Relaxed surfaces of ZnAl (P4/nmm)

Miller indices refer to the conventional cell with roughly a = 2.8 Å, c = 7.8 Å. A slab's termination, or an adsorbate's site, needn't be the most stable one. Unless it was free, the lattice is the bulk crystal's, which may come from another functional.

A (102) slab (8 Al and 8 Zn atoms), relaxed in r2SCAN:
16
Lattice="2.7923 0 0 0 9.5716 0 0 0 20.8125" pbc="T T F"
Al 2.094 1.071 6.962
Al 0.698 3.606 6.971
Zn 2.094 5.974 6.986
Zn 0.698 8.245 7.01
Al 0.698 1.982 9.234
Zn 2.094 4.359 9.264
Zn 0.698 6.621 9.335
Al 2.094 9.016 9.282
Al 0.698 0.352 11.531
Zn 2.094 2.746 11.477
Zn 0.698 5.009 11.549
Al 2.094 7.386 11.578
Zn 2.094 1.123 13.802
Zn 0.698 3.394 13.827
Al 2.094 5.762 13.842
Al 0.698 8.297 13.85

A (102) slab with Cl added as an adsorbate (16 Al, 1 Cl and 16 Zn atoms), relaxed in r2SCAN with the first 16 atoms held:
33
Lattice="5.5847 0 0 0 9.5716 0 0 0 20.8125" pbc="T T F"
Al 2.094 1.071 5.712
Al 4.887 1.071 5.712
Al 0.698 3.606 5.721
Al 3.49 3.606 5.721
Zn 2.094 5.974 5.736
Zn 4.887 5.974 5.736
Zn 0.698 8.245 5.76
Zn 3.49 8.245 5.76
Al 0.698 1.982 7.984
Al 3.49 1.982 7.984
Zn 2.094 4.359 8.014
Zn 4.887 4.359 8.014
Al 2.094 9.016 8.032
Al 4.887 9.016 8.032
Zn 0.698 6.621 8.085
Zn 3.49 6.621 8.085
Zn 2.094 2.745 10.222
Zn 4.887 2.753 10.24
Al 0.7 0.328 10.271
Al 3.489 0.328 10.271
Zn 0.723 5.013 10.312
Zn 3.466 5.013 10.312
Al 4.887 7.38 10.303
Al 2.094 7.347 10.363
Al 4.887 5.777 12.536
Zn 2.094 1.147 12.581
Zn 4.887 1.151 12.57
Zn 0.721 3.431 12.573
Zn 3.467 3.431 12.573
Al 0.694 8.308 12.577
Al 3.494 8.308 12.577
Al 2.094 5.807 13.188
Cl 2.094 5.858 15.341

A (102) slab with Cl added as an adsorbate (16 Al, 1 Cl and 16 Zn atoms), relaxed in r2SCAN with the first 16 atoms held:
33
Lattice="5.5847 0 0 0 9.5716 0 0 0 20.8125" pbc="T T F"
Al 2.094 1.071 5.712
Al 4.887 1.071 5.712
Al 0.698 3.606 5.721
Al 3.49 3.606 5.721
Zn 2.094 5.974 5.736
Zn 4.887 5.974 5.736
Zn 0.698 8.245 5.76
Zn 3.49 8.245 5.76
Al 0.698 1.982 7.984
Al 3.49 1.982 7.984
Zn 2.094 4.359 8.014
Zn 4.887 4.359 8.014
Al 2.094 9.016 8.032
Al 4.887 9.016 8.032
Zn 0.698 6.621 8.085
Zn 3.49 6.621 8.085
Zn 2.094 2.733 10.207
Zn 4.887 2.704 10.23
Al 0.701 0.304 10.308
Al 3.488 0.304 10.308
Zn 0.689 5.012 10.257
Zn 3.5 5.012 10.257
Al 4.887 7.405 10.32
Al 2.094 7.42 10.413
Zn 2.094 1.191 12.473
Al 2.094 5.676 12.499
Al 4.887 5.763 12.546
Zn 4.887 1.085 12.609
Zn 0.666 3.379 12.585
Zn 3.522 3.379 12.585
Al 0.667 8.279 12.732
Al 3.522 8.279 12.732
Cl 2.094 8.382 14.7

A (102) slab (16 Al and 16 Zn atoms), relaxed in r2SCAN with the first 16 atoms held:
32
Lattice="5.5847 0 0 0 9.5716 0 0 0 20.8125" pbc="T T F"
Al 2.094 1.071 5.712
Al 4.887 1.071 5.712
Al 0.698 3.606 5.721
Al 3.49 3.606 5.721
Zn 2.094 5.974 5.736
Zn 4.887 5.974 5.736
Zn 0.698 8.245 5.76
Zn 3.49 8.245 5.76
Al 0.698 1.982 7.984
Al 3.49 1.982 7.984
Zn 2.094 4.359 8.014
Zn 4.887 4.359 8.014
Al 2.094 9.016 8.032
Al 4.887 9.016 8.032
Zn 0.698 6.621 8.085
Zn 3.49 6.621 8.085
Zn 2.094 2.728 10.233
Zn 4.887 2.73 10.233
Al 0.698 0.331 10.273
Al 3.491 0.331 10.273
Zn 0.699 4.991 10.284
Zn 3.49 4.991 10.284
Al 2.094 7.381 10.319
Al 4.887 7.38 10.32
Zn 2.094 1.096 12.585
Zn 4.887 1.097 12.586
Zn 0.699 3.369 12.613
Zn 3.49 3.369 12.613
Al 2.094 5.735 12.564
Al 4.887 5.734 12.565
Al 0.698 8.266 12.583
Al 3.491 8.266 12.583
